Relaxed structures: amorphous Ga0.9Hf0.1O1.13N0.28 on GaN

The learned potential PET-MAD made the insulator by melting and quenching. DFT then relaxed each cell, the stacks only partly.

A periodic stack with two interfaces, and hydrogen caps where the channel is cut (Ga169H18Hf5N137O67), relaxed in r2SCAN:
396
Lattice="9.5674 5.5237 0 -9.5674 5.5237 0 0 0 46.624" pbc="T T T"
Ga 3.141 5.534 0.027
Ga 1.529 8.271 0.109
Ga 4.717 8.283 0.159
Ga -0.038 11.024 0.279
N -0.035 1.842 0.595
N 3.165 1.829 0.615
N -1.618 4.61 0.591
N 4.787 4.629 0.553
N -3.249 7.367 0.614
N 6.36 7.364 0.648
N -1.629 10.088 0.638
N -4.822 4.619 0.686
N 1.547 4.599 0.663
N -0.065 7.366 0.678
N 3.13 7.353 0.711
N 1.576 10.135 0.657
Ga 4.788 4.601 2.533
Ga -0.001 1.861 2.603
Ga -7.954 4.604 2.621
Ga -4.786 4.617 2.601
Ga -1.6 4.61 2.564
Ga 1.587 4.605 2.591
Ga -6.372 7.362 2.553
Ga -3.205 7.365 2.56
Ga -0.016 7.363 2.605
Ga 3.183 7.356 2.632
Ga 6.379 7.356 2.589
Ga -1.617 10.109 2.606
N 0 0 3.237
N -4.784 2.762 3.237
N -1.595 2.762 3.237
N 1.595 2.762 3.237
N 4.784 2.762 3.237
N -6.378 5.524 3.237
N -3.189 5.524 3.237
N 0 5.524 3.237
N 3.189 5.524 3.237
N 6.378 5.524 3.237
N -1.595 8.286 3.237
N 1.595 8.286 3.237
Ga 0 0 5.194
Ga -4.784 2.762 5.194
Ga -1.595 2.762 5.194
Ga 1.595 2.762 5.194
Ga 4.784 2.762 5.194
Ga -6.378 5.524 5.194
Ga -3.189 5.524 5.194
Ga 0 5.524 5.194
Ga 3.189 5.524 5.194
Ga 6.378 5.524 5.194
Ga -1.595 8.286 5.194
Ga 1.595 8.286 5.194
N -3.189 1.841 5.835
N 0 1.841 5.835
N 3.189 1.841 5.835
N -7.973 4.603 5.835
N -4.784 4.603 5.835
N -1.595 4.603 5.835
N 1.595 4.603 5.835
N 4.784 4.603 5.835
N 7.973 4.603 5.835
N -3.189 7.365 5.835
N 0 7.365 5.835
N 3.189 7.365 5.835
Ga -3.189 1.841 7.792
Ga 0 1.841 7.792
Ga 3.189 1.841 7.792
Ga -7.973 4.603 7.792
Ga -4.784 4.603 7.792
Ga -1.595 4.603 7.792
Ga 1.595 4.603 7.792
Ga 4.784 4.603 7.792
Ga 7.973 4.603 7.792
Ga -3.189 7.365 7.792
Ga 0 7.365 7.792
Ga 3.189 7.365 7.792
N 0 0 8.432
N -4.784 2.762 8.432
N -1.595 2.762 8.432
N 1.595 2.762 8.432
N 4.784 2.762 8.432
N -6.378 5.524 8.432
N -3.189 5.524 8.432
N 0 5.524 8.432
N 3.189 5.524 8.432
N 6.378 5.524 8.432
N -1.595 8.286 8.432
N 1.595 8.286 8.432
Ga 0 0 10.389
Ga -4.784 2.762 10.389
Ga -1.595 2.762 10.389
Ga 1.595 2.762 10.389
Ga 4.784 2.762 10.389
Ga -6.378 5.524 10.389
Ga -3.189 5.524 10.389
Ga 0 5.524 10.389
Ga 3.189 5.524 10.389
Ga 6.378 5.524 10.389
Ga -1.595 8.286 10.389
Ga 1.595 8.286 10.389
N -3.189 1.841 11.029
N 0 1.841 11.029
N 3.189 1.841 11.029
N -7.973 4.603 11.029
N -4.784 4.603 11.029
N -1.595 4.603 11.029
N 1.595 4.603 11.029
N 4.784 4.603 11.029
N 7.973 4.603 11.029
N -3.189 7.365 11.029
N 0 7.365 11.029
N 3.189 7.365 11.029
H -3.189 1.841 12.049
H 0 1.841 12.049
H 3.189 1.841 12.049
H -7.973 4.603 12.049
H -1.595 4.603 12.049
H 4.784 4.603 12.049
H -3.189 7.365 12.049
H 0 7.365 12.049
H 3.189 7.365 12.049
H -3.189 1.841 16.009
H 0 1.841 16.009
H 3.189 1.841 16.009
H -7.973 4.603 16.009
H -1.595 4.603 16.009
H 4.784 4.603 16.009
H -3.189 7.365 16.009
H 0 7.365 16.009
H 3.189 7.365 16.009
N -3.189 1.841 17.029
N 0 1.841 17.029
N 3.189 1.841 17.029
N -7.973 4.603 17.029
N -4.784 4.603 17.029
N -1.595 4.603 17.029
N 1.595 4.603 17.029
N 4.784 4.603 17.029
N 7.973 4.603 17.029
N -3.189 7.365 17.029
N 0 7.365 17.029
N 3.189 7.365 17.029
Ga 0 0 17.669
Ga -4.784 2.762 17.669
Ga -1.595 2.762 17.669
Ga 1.595 2.762 17.669
Ga 4.784 2.762 17.669
Ga -6.378 5.524 17.669
Ga -3.189 5.524 17.669
Ga 0 5.524 17.669
Ga 3.189 5.524 17.669
Ga 6.378 5.524 17.669
Ga -1.595 8.286 17.669
Ga 1.595 8.286 17.669
N 0 0 19.626
N -4.784 2.762 19.626
N -1.595 2.762 19.626
N 1.595 2.762 19.626
N 4.784 2.762 19.626
N -6.378 5.524 19.626
N -3.189 5.524 19.626
N 0 5.524 19.626
N 3.189 5.524 19.626
N 6.378 5.524 19.626
N -1.595 8.286 19.626
N 1.595 8.286 19.626
Ga -3.189 1.841 20.266
Ga 0 1.841 20.266
Ga 3.189 1.841 20.266
Ga -7.973 4.603 20.266
Ga -4.784 4.603 20.266
Ga -1.595 4.603 20.266
Ga 1.595 4.603 20.266
Ga 4.784 4.603 20.266
Ga 7.973 4.603 20.266
Ga -3.189 7.365 20.266
Ga 0 7.365 20.266
Ga 3.189 7.365 20.266
N -3.189 1.841 22.223
N 0 1.841 22.223
N 3.189 1.841 22.223
N -7.973 4.603 22.223
N -4.784 4.603 22.223
N -1.595 4.603 22.223
N 1.595 4.603 22.223
N 4.784 4.603 22.223
N 7.973 4.603 22.223
N -3.189 7.365 22.223
N 0 7.365 22.223
N 3.189 7.365 22.223
Ga 0 0 22.863
Ga -4.784 2.762 22.863
Ga -1.595 2.762 22.863
Ga 1.595 2.762 22.863
Ga 4.784 2.762 22.863
Ga -6.378 5.524 22.863
Ga -3.189 5.524 22.863
Ga 0 5.524 22.863
Ga 3.189 5.524 22.863
Ga 6.378 5.524 22.863
Ga -1.595 8.286 22.863
Ga 1.595 8.286 22.863
N 0 0 24.82
N -4.784 2.762 24.82
N -1.595 2.762 24.82
N 1.595 2.762 24.82
N 4.784 2.762 24.82
N -6.378 5.524 24.82
N -3.189 5.524 24.82
N 0 5.524 24.82
N 3.189 5.524 24.82
N 6.378 5.524 24.82
N -1.595 8.286 24.82
N 1.595 8.286 24.82
Ga -3.194 1.844 25.442
Ga -1.589 10.125 25.431
Ga 3.18 1.843 25.489
Ga 0.02 1.853 25.492
Ga -4.772 4.601 25.473
Ga -1.594 4.615 25.464
Ga 1.599 4.597 25.498
Ga 4.779 4.609 25.46
Ga -3.18 7.361 25.464
Ga -0.002 7.364 25.464
Ga 3.197 7.368 25.466
Ga 1.603 10.116 25.457
N -3.176 1.841 27.365
N -4.727 4.609 27.422
N -1.571 4.629 27.413
N 4.79 4.612 27.408
N -3.144 7.367 27.417
N -0.003 7.359 27.417
N 3.226 7.39 27.403
N -1.545 10.137 27.351
N 1.637 10.086 27.408
N 0.075 1.872 27.489
N 1.621 4.601 27.453
N -6.369 7.356 27.466
Ga -1.584 2.763 27.967
Ga -9.52 5.522 27.974
Ga -6.338 5.496 28.028
Ga 6.418 5.514 27.957
Ga 1.606 8.216 28.034
Ga -4.746 8.284 27.977
Ga -4.742 2.764 28.098
Ga -3.157 5.538 28.102
Ga 0.032 5.527 28.055
Ga 3.201 5.575 28.106
Ga -1.56 8.334 28.059
Ga 1.666 2.802 28.262
O -1.766 2.93 29.781
O 6.682 5.619 29.767
O -4.609 8.323 29.845
O 0.178 10.774 29.805
O -6.352 5.131 29.868
O -0.091 5.522 29.935
O 1.51 8.052 29.924
O -1.743 8.547 29.901
N -4.603 2.781 30.021
N 3.138 5.649 29.984
O 2.107 2.999 30.096
N -3.163 5.619 30.109
Ga 1.616 9.826 30.485
Ga 3.754 3.996 30.587
Ga -1.565 4.568 30.612
Ga -3.098 7.495 30.611
Ga -3.028 1.752 30.712
Ga -4.728 4.573 30.735
Ga 8.145 4.918 30.78
Ga 3.875 7.052 30.957
Ga 1.052 6.44 31.195
O -1.726 1.016 31.783
Ga 1.768 3.165 32.002
O 5.306 6.621 32.094
O -0.566 9.745 32.246
O 1.951 9.822 32.221
O -1.265 3.874 32.279
O 2.558 7.141 32.343
O 0.783 1.743 32.412
O -0.505 6.784 32.422
O -3.083 8.006 32.38
N 3.601 3.823 32.485
O 1.223 4.92 32.495
O -4.867 4.395 32.55
Ga -0.998 2.021 33.127
Ga -1.333 8.33 33.057
Ga -8.672 5.521 33.219
Ga -0.72 5.229 33.435
Ga 2.953 5.482 33.398
Ga 5.053 3.079 33.488
Hf 2.979 8.907 33.773
Ga 5.871 6.496 33.894
Ga -4.212 5.3 34.045
O -0.473 0.559 34.337
O -2.471 2.347 34.281
O 5.919 4.559 34.317
O -7.171 5.35 34.325
O -4.976 6.971 34.257
O -2.458 5.189 34.497
O 4.129 6.879 34.486
O -1.445 8.479 34.845
O 1.503 8.363 34.904
O -0.136 4.437 34.952
O -5.144 4.009 35.115
O 1.445 2.276 35.196
O 2.859 4.874 35.151
Ga -6.627 6.72 35.483
Ga -1.807 3.756 35.628
Ga 1.445 3.965 35.859
Ga 7.086 4.291 35.933
Ga 0.062 8.717 35.931
Ga 0.16 0.979 36.102
Ga 4.09 5.828 36.242
O 6.141 5.965 36.391
O 3.745 2.33 36.646
Ga -5.402 3.224 36.751
N -0.725 10.312 36.759
N -0.89 2.474 36.859
O -7.764 5.881 36.934
O -2.929 8.437 37.144
O -0.123 7.303 37.178
O 3.155 7.262 37.15
O -3.627 3.041 37.277
Ga -2.464 1.599 37.476
O 1.19 4.718 37.522
O -1.844 4.971 37.463
O 4.232 4.791 37.768
O -5.455 4.625 37.918
Ga -1.86 6.937 37.885
Ga -0.34 3.91 38.107
Hf -4.741 8.215 38.144
Ga 1.468 7.01 38.159
Ga -3.584 4.652 38.374
O -3.603 6.523 38.591
Ga -0.4 9.973 38.605
Hf -7.189 5.29 38.748
O 1.277 8.955 38.694
O -2.038 1.581 39.28
Ga 3.898 5.487 39.45
O -6.204 6.907 39.356
O 0.505 0.395 39.55
O -1.7 9.277 39.628
O -1.15 6.543 39.669
N 2.147 6.297 39.861
N 4.556 3.694 40.073
N -0.17 3.766 40.084
Ga -0.427 1.792 40.283
N -3.302 4.125 40.287
O -6.411 4.107 40.479
Ga -3.121 2.209 40.705
Ga -1.617 5.009 40.669
N 5.128 6.403 40.685
Ga 1.4 4.689 40.869
Ga 3.738 2.226 40.966
Ga -4.872 4.943 41.045
Ga 2.16 8.065 40.958
Hf -1.31 8.043 41.104
Ga 5.661 4.595 41.246
O 0.468 8.444 41.558
O 2.297 3.139 41.713
O -1.481 1.551 41.816
N -4.921 6.481 42.016
O -1.574 6.17 42.178
O -2.676 9.139 42.218
Ga 4.403 6.767 42.48
O 1.462 5.273 42.624
O -3.644 2.453 42.743
N 2.872 7.775 42.734
O 4.567 4.941 42.844
Ga -2.134 1.294 43.543
Hf 2.812 3.887 43.615
Ga -4.995 6.455 43.903
Ga 1.562 6.679 43.864
Ga 6.287 3.752 44.004
Ga -1.706 6.311 44.021
Ga 2.992 9.151 44.079
Ga -3.475 3.635 44.21
N 4.667 2.796 44.548
N -6.398 5.394 44.623
N 6.867 5.444 44.639
N -3.306 5.461 44.619
O -1.874 2.768 44.732
O -1.885 8.074 44.713
O 1.658 2.885 44.791
O 2.81 5.572 44.837
O -0.059 5.912 44.771
O 1.519 8.293 44.905
O 4.601 8.346 44.949
Ga 4.721 2.765 46.485
Ga -6.408 5.522 46.5
Ga 6.4 5.575 46.47
Ga -1.633 2.767 46.601
Ga 1.591 2.765 46.583
Ga -3.262 5.526 46.594
Ga -0.009 5.541 46.606
Ga -1.641 8.246 46.575

A periodic stack with two interfaces, and hydrogen caps where the channel is cut (Ga169H18Hf5N137O67), relaxed in r2SCAN:
396
Lattice="9.5674 5.5237 0 -9.5674 5.5237 0 0 0 46.0852" pbc="T T T"
Ga 1.609 2.722 -0.004
Ga -6.389 5.498 0.018
Ga 3.191 5.503 0.044
Ga -1.561 8.264 0.05
Ga 4.783 8.266 0.048
Ga -3.166 5.474 0.082
Ga 9.537 5.529 0.057
N -4.791 4.589 0.643
N 7.939 4.595 0.617
N 6.401 7.339 0.608
N 0.039 7.352 0.639
N 1.578 10.103 0.631
N -0.006 1.843 0.654
N -1.568 4.562 0.657
N 1.58 4.57 0.654
N 4.796 4.574 0.657
N -6.363 7.337 0.652
N -3.176 7.342 0.656
N 3.181 7.368 0.664
Ga -0.001 1.849 2.598
Ga 3.192 1.842 2.593
Ga -4.788 4.603 2.601
Ga -1.582 4.596 2.598
Ga 1.589 4.6 2.584
Ga 4.788 4.6 2.591
Ga 7.961 4.605 2.583
Ga -3.191 7.367 2.598
Ga 0.013 7.361 2.584
Ga 3.18 7.368 2.597
Ga 6.386 7.359 2.577
Ga 1.593 10.117 2.587
N 0 0 3.237
N -4.784 2.762 3.237
N -1.595 2.762 3.237
N 1.595 2.762 3.237
N 4.784 2.762 3.237
N -6.378 5.524 3.237
N -3.189 5.524 3.237
N 0 5.524 3.237
N 3.189 5.524 3.237
N 6.378 5.524 3.237
N -1.595 8.286 3.237
N 1.595 8.286 3.237
Ga 0 0 5.194
Ga -4.784 2.762 5.194
Ga -1.595 2.762 5.194
Ga 1.595 2.762 5.194
Ga 4.784 2.762 5.194
Ga -6.378 5.524 5.194
Ga -3.189 5.524 5.194
Ga 0 5.524 5.194
Ga 3.189 5.524 5.194
Ga 6.378 5.524 5.194
Ga -1.595 8.286 5.194
Ga 1.595 8.286 5.194
N -3.189 1.841 5.835
N 0 1.841 5.835
N 3.189 1.841 5.835
N -7.973 4.603 5.835
N -4.784 4.603 5.835
N -1.595 4.603 5.835
N 1.595 4.603 5.835
N 4.784 4.603 5.835
N 7.973 4.603 5.835
N -3.189 7.365 5.835
N 0 7.365 5.835
N 3.189 7.365 5.835
Ga -3.189 1.841 7.792
Ga 0 1.841 7.792
Ga 3.189 1.841 7.792
Ga -7.973 4.603 7.792
Ga -4.784 4.603 7.792
Ga -1.595 4.603 7.792
Ga 1.595 4.603 7.792
Ga 4.784 4.603 7.792
Ga 7.973 4.603 7.792
Ga -3.189 7.365 7.792
Ga 0 7.365 7.792
Ga 3.189 7.365 7.792
N 0 0 8.432
N -4.784 2.762 8.432
N -1.595 2.762 8.432
N 1.595 2.762 8.432
N 4.784 2.762 8.432
N -6.378 5.524 8.432
N -3.189 5.524 8.432
N 0 5.524 8.432
N 3.189 5.524 8.432
N 6.378 5.524 8.432
N -1.595 8.286 8.432
N 1.595 8.286 8.432
Ga 0 0 10.389
Ga -4.784 2.762 10.389
Ga -1.595 2.762 10.389
Ga 1.595 2.762 10.389
Ga 4.784 2.762 10.389
Ga -6.378 5.524 10.389
Ga -3.189 5.524 10.389
Ga 0 5.524 10.389
Ga 3.189 5.524 10.389
Ga 6.378 5.524 10.389
Ga -1.595 8.286 10.389
Ga 1.595 8.286 10.389
N -3.189 1.841 11.029
N 0 1.841 11.029
N 3.189 1.841 11.029
N -7.973 4.603 11.029
N -4.784 4.603 11.029
N -1.595 4.603 11.029
N 1.595 4.603 11.029
N 4.784 4.603 11.029
N 7.973 4.603 11.029
N -3.189 7.365 11.029
N 0 7.365 11.029
N 3.189 7.365 11.029
H -3.189 1.841 12.049
H 0 1.841 12.049
H 3.189 1.841 12.049
H -7.973 4.603 12.049
H -1.595 4.603 12.049
H 4.784 4.603 12.049
H -3.189 7.365 12.049
H 0 7.365 12.049
H 3.189 7.365 12.049
H -3.189 1.841 16.009
H 0 1.841 16.009
H 3.189 1.841 16.009
H -7.973 4.603 16.009
H -1.595 4.603 16.009
H 4.784 4.603 16.009
H -3.189 7.365 16.009
H 0 7.365 16.009
H 3.189 7.365 16.009
N -3.189 1.841 17.029
N 0 1.841 17.029
N 3.189 1.841 17.029
N -7.973 4.603 17.029
N -4.784 4.603 17.029
N -1.595 4.603 17.029
N 1.595 4.603 17.029
N 4.784 4.603 17.029
N 7.973 4.603 17.029
N -3.189 7.365 17.029
N 0 7.365 17.029
N 3.189 7.365 17.029
Ga 0 0 17.669
Ga -4.784 2.762 17.669
Ga -1.595 2.762 17.669
Ga 1.595 2.762 17.669
Ga 4.784 2.762 17.669
Ga -6.378 5.524 17.669
Ga -3.189 5.524 17.669
Ga 0 5.524 17.669
Ga 3.189 5.524 17.669
Ga 6.378 5.524 17.669
Ga -1.595 8.286 17.669
Ga 1.595 8.286 17.669
N 0 0 19.626
N -4.784 2.762 19.626
N -1.595 2.762 19.626
N 1.595 2.762 19.626
N 4.784 2.762 19.626
N -6.378 5.524 19.626
N -3.189 5.524 19.626
N 0 5.524 19.626
N 3.189 5.524 19.626
N 6.378 5.524 19.626
N -1.595 8.286 19.626
N 1.595 8.286 19.626
Ga -3.189 1.841 20.266
Ga 0 1.841 20.266
Ga 3.189 1.841 20.266
Ga -7.973 4.603 20.266
Ga -4.784 4.603 20.266
Ga -1.595 4.603 20.266
Ga 1.595 4.603 20.266
Ga 4.784 4.603 20.266
Ga 7.973 4.603 20.266
Ga -3.189 7.365 20.266
Ga 0 7.365 20.266
Ga 3.189 7.365 20.266
N -3.189 1.841 22.223
N 0 1.841 22.223
N 3.189 1.841 22.223
N -7.973 4.603 22.223
N -4.784 4.603 22.223
N -1.595 4.603 22.223
N 1.595 4.603 22.223
N 4.784 4.603 22.223
N 7.973 4.603 22.223
N -3.189 7.365 22.223
N 0 7.365 22.223
N 3.189 7.365 22.223
Ga 0 0 22.863
Ga -4.784 2.762 22.863
Ga -1.595 2.762 22.863
Ga 1.595 2.762 22.863
Ga 4.784 2.762 22.863
Ga -6.378 5.524 22.863
Ga -3.189 5.524 22.863
Ga 0 5.524 22.863
Ga 3.189 5.524 22.863
Ga 6.378 5.524 22.863
Ga -1.595 8.286 22.863
Ga 1.595 8.286 22.863
N 0 0 24.82
N -4.784 2.762 24.82
N -1.595 2.762 24.82
N 1.595 2.762 24.82
N 4.784 2.762 24.82
N -6.378 5.524 24.82
N -3.189 5.524 24.82
N 0 5.524 24.82
N 3.189 5.524 24.82
N 6.378 5.524 24.82
N -1.595 8.286 24.82
N 1.595 8.286 24.82
Ga 3.186 1.846 25.445
Ga 0.006 1.838 25.474
Ga -4.781 4.599 25.454
Ga -1.593 4.602 25.454
Ga 1.599 4.605 25.465
Ga 4.795 4.607 25.473
Ga 7.969 4.608 25.485
Ga -3.19 7.363 25.45
Ga 0.003 7.366 25.461
Ga 3.185 7.371 25.467
Ga 6.379 7.355 25.47
Ga 1.586 10.125 25.466
N 0.027 1.843 27.423
N 3.188 1.85 27.384
N -4.769 4.588 27.405
N -1.586 4.596 27.402
N 1.622 4.617 27.427
N 4.816 4.594 27.427
N -3.2 7.343 27.401
N -0.003 7.35 27.407
N 6.391 7.333 27.417
N 3.189 7.377 27.41
N -1.602 10.11 27.436
N 1.585 10.126 27.399
Ga -1.584 2.744 28.015
Ga -6.376 5.521 27.963
Ga -3.182 5.505 28.028
Ga 0.01 5.512 28.022
Ga 3.233 5.54 28.025
Ga -4.789 8.267 28.003
Ga -1.603 8.254 28.008
Ga 4.805 8.267 28.031
Ga 1.616 2.775 28.058
Ga 1.579 8.294 28.096
Ga -0.006 11.042 28.115
Ga 6.397 5.517 28.172
O -6.382 5.613 29.805
O -1.599 2.764 29.86
O 1.739 2.865 29.933
O -3.126 5.514 29.902
O -0.009 5.464 29.906
O 3.458 5.606 29.884
O -1.681 8.133 29.895
O -4.819 8.233 29.898
O 4.856 8.207 29.89
N 1.522 8.311 29.984
N -0.055 11.011 30.011
N 6.408 5.467 30.134
Ga -7.904 4.684 30.742
Ga 4.857 4.447 30.753
Ga -1.56 9.962 30.77
Ga -1.567 4.473 30.914
Ga 0.078 7.277 30.905
Ga 0.025 1.688 31.033
Ga -3.122 1.82 31.022
Ga -6.331 7.22 30.96
Ga -3.128 7.19 31.01
Ga 1.478 4.47 31.093
Hf 3.197 7.415 31.055
Ga -4.648 4.595 31.192
O -0.049 3.577 31.836
O -3.101 3.689 31.818
O -6.269 3.819 31.763
O 1.637 6.247 31.823
O -4.707 6.404 31.835
O 3.287 3.856 31.852
O -1.518 6.248 31.918
N -7.889 6.439 31.88
O -3.183 8.935 31.949
O -0.292 8.956 31.932
O -1.575 1.351 32.117
O 4.864 6.884 32.244
Ga -1.392 2.491 33.588
Ga 3.316 4.047 33.696
Ga -8.02 6.055 33.668
Ga -0.164 8.757 33.744
Ga -3.129 8.696 33.801
Ga -1.288 6.001 33.864
Ga 4.855 7.343 34.082
O 4.647 2.968 34.247
O 3.687 5.744 34.443
N 0.159 7.066 34.367
O -1.708 9.755 34.437
O -3 2.25 34.544
O 1.7 3.968 34.458
O -1.358 4.231 34.475
N -2.813 6.971 34.543
O 3.208 8.206 34.509
O 0.915 10.023 34.522
N -0.022 1.518 34.603
O -6.446 5.867 34.628
Ga -4.715 6.507 34.73
Ga 1.911 6.809 34.739
O -4.334 4.599 35.285
Ga 9.01 5.388 35.398
Ga 1.082 2.71 35.541
Ga -6.154 4.208 35.597
Ga -2.716 3.894 35.75
Ga 3.818 5.673 36.374
O 2.079 6.195 36.524
Ga -2.836 7.12 36.485
O 4.922 7.065 36.461
O -4.711 6.98 36.607
O 4.388 4.136 37.027
N 1.794 2.127 37.095
O -2.05 5.64 37.135
O -0.216 10.611 37.193
O -2.236 2.874 37.259
O -6.688 3.987 37.274
O -2.394 8.741 37.311
Ga 3.572 2.462 37.485
Ga 5.954 7.312 37.891
Ga 0.827 0.933 38.133
Ga 1.312 6.154 38.175
Ga -0.722 9.063 38.153
Ga 5.774 3.977 38.301
Ga -0.992 3.347 38.642
N 0.21 4.757 38.808
O 6.282 5.69 38.783
N 0.073 7.493 38.802
Ga -1.393 5.995 38.893
O -0.708 1.561 39.064
O 4.558 2.776 39.091
Ga -6.489 4.202 39.053
O -7.806 5.5 39.375
O 2.735 5.753 39.425
O 5.165 8.015 39.406
O -4.932 5.244 39.705
O -2.095 4.361 39.77
O -2.659 7.165 39.763
O -1.392 9.701 39.781
O 1.753 2.608 39.922
Ga 7.747 5.929 40.03
Ga -3.764 3.971 40.34
Ga -4.467 7.009 40.303
Ga 3.748 7.056 40.392
N 2.64 8.563 40.453
Hf 1.419 4.407 40.608
Ga 0.929 7.859 40.562
Ga -7.431 6.622 40.796
Ga -1.957 8.347 41.091
O 0.918 6.249 41.599
O 5.978 3.467 41.667
O 7.516 6.565 41.67
O -5.789 6.855 41.676
O -0.28 8.532 41.865
O -0.021 3.569 42.029
O 2.877 4.125 42.047
N 4.512 6.592 42.045
O -3.273 3.685 42.095
O -8.483 6.074 42.173
O -2.16 6.542 42.186
Hf 4.715 4.543 42.857
Hf -1.592 4.707 42.864
Hf 6.259 7.332 42.99
Ga 0.131 1.869 43.272
Ga 0.093 7.309 43.317
Ga -6.282 7.269 43.499
Ga 3.284 7.257 43.507
Ga 1.406 10.234 43.489
Ga 1.662 4.543 43.614
Ga -3.086 7.247 43.681
N 1.656 8.347 43.991
O -1.552 2.701 44.105
N 0.031 5.499 44.112
O 6.119 5.559 44.133
N -4.701 8.153 44.141
N 1.67 2.677 44.153
O -6.59 5.551 44.232
O -0.005 0.139 44.309
O -2.949 5.46 44.343
N 3.169 5.499 44.269
O -1.511 8.061 44.299
O 4.772 8.129 44.306
Ga 0 5.512 46.032
Ga 6.34 5.494 46.007
Ga 1.613 8.271 46.011
Ga -1.579 2.747 46.068
Ga -4.773 8.266 46.077
